Relaxed structures from a DFT study of the aqueous cleavage of the Si-Si bond of SiH2(SiH3)-SiH3 (a cluster model of silicon) by water (helped by NH3); 3 further explicit waters

They can include metastable forms and fragments. Learned potentials proposed many of the starting structures.

The reactants' complex (19 H, 1 N, 4 O and 3 Si atoms, singlet), relaxed in B3LYP-D4 in a continuum of water:
27
pbc="F F F"
Si 1.925 -1.211 -2.301
Si 1.679 -0.891 0.012
Si 2.42 1.26 0.591
O -1.132 1.516 -1.535
N -0.391 0.856 3.2
O -2.668 -1.581 0.3
O -2.115 0.962 1.041
O -1.839 -1.048 -2.261
H 1.276 -0.107 -3.054
H 3.374 -1.216 -2.641
H 1.336 -2.502 -2.743
H 2.503 -1.903 0.73
H 0.263 -1.078 0.42
H 3.801 1.466 0.078
H 2.435 1.463 2.064
H 1.538 2.288 -0.021
H -2.613 -1.076 -2.843
H -0.194 1.661 -1.727
H 0.253 1.643 3.303
H -0.96 0.833 4.05
H 0.182 0.009 3.209
H -2.013 -2.157 0.722
H -2.466 -0.668 0.646
H -1.643 1.242 0.226
H -1.44 0.951 1.783
H -1.333 0.612 -1.882
H -2.176 -1.322 -1.37

The products' complex (19 H, 1 N, 4 O and 3 Si atoms, singlet), relaxed in B3LYP-D4 in a continuum of water:
27
pbc="F F F"
Si 1.63 2.705 0.997
Si 0.849 0.636 1.821
Si 2.343 -1.254 -1.463
O -0.548 0.185 1.142
N -1.347 0.892 -1.288
O -1.022 -2.315 0.44
O -2.907 0.668 2.265
O -1.386 -1.804 -2.215
H 2.951 3.066 1.588
H 0.686 3.815 1.314
H 1.796 2.685 -0.484
H 0.743 0.771 3.309
H 1.942 -0.364 1.592
H 3.682 -0.857 -0.961
H 2.468 -1.718 -2.868
H 1.807 -2.355 -0.628
H -0.669 1.486 -1.774
H 1.433 -0.089 -1.411
H -1.442 -0.015 -1.792
H -2.009 0.476 1.869
H -1.006 0.675 -0.288
H -0.201 -2.816 0.554
H -0.802 -1.382 0.747
H -2.252 1.372 -1.262
H -3.233 -0.193 2.566
H -1.276 -2.089 -1.27
H -2.232 -2.182 -2.498

An intermediate (19 H, 1 N, 4 O and 3 Si atoms, singlet), relaxed in B3LYP-D4 in a continuum of water:
27
pbc="F F F"
Si 2.646 0.346 -1.747
Si 1.433 0.03 0.239
Si 2.21 -1.597 1.745
O 0.12 -1.126 -0.564
N -2.249 2.124 -0.517
O -1.372 0.183 -2.315
O -2.769 0.678 1.831
O -1.8 -1.763 1.154
H 4.103 0.129 -1.496
H 2.521 1.758 -2.22
H 2.286 -0.511 -2.918
H 0.27 0.906 0.58
H 2.455 1.035 0.927
H 3.703 -1.644 1.722
H 1.739 -3.002 1.545
H 1.836 -1.236 3.146
H -1.52 2.827 -0.358
H 0.5 -1.928 -0.954
H -3.099 2.595 -0.842
H -2.244 1.015 2.573
H -1.918 1.437 -1.244
H -0.79 0.512 -3.016
H -0.776 -0.344 -1.7
H -2.445 1.616 0.382
H -2.399 -0.227 1.644
H -1.053 -1.566 0.512
H -1.387 -2.245 1.886

An intermediate (19 H, 1 N, 4 O and 3 Si atoms, singlet), relaxed in B3LYP-D4 in a continuum of water:
27
pbc="F F F"
Si 1.887 -3.401 -0.398
Si 1.517 -1.458 -1.672
Si 0.116 -1.038 2.21
O -0.569 3.46 1.019
N -2.027 0.539 -1.312
O 0.998 2.389 -0.951
O -2.464 1.504 1.277
O 0.614 -0.332 -0.84
H 2.674 -3.128 0.832
H 2.666 -4.357 -1.236
H 0.612 -4.062 -0.019
H 0.795 -1.809 -2.924
H 2.823 -0.859 -2.064
H -1.115 -0.405 2.86
H 1.128 -0.647 3.276
H -0.138 -2.469 2.657
H -0.93 4.29 0.672
H 0.016 3.111 0.299
H -2.677 -0.199 -1.601
H -2.071 1.309 -1.988
H -2.282 0.893 -0.353
H 1.94 2.579 -0.825
H 0.926 1.405 -0.914
H -2.04 0.831 1.84
H -1.805 2.243 1.238
H 0.459 -0.551 0.186
H -1.054 0.162 -1.268
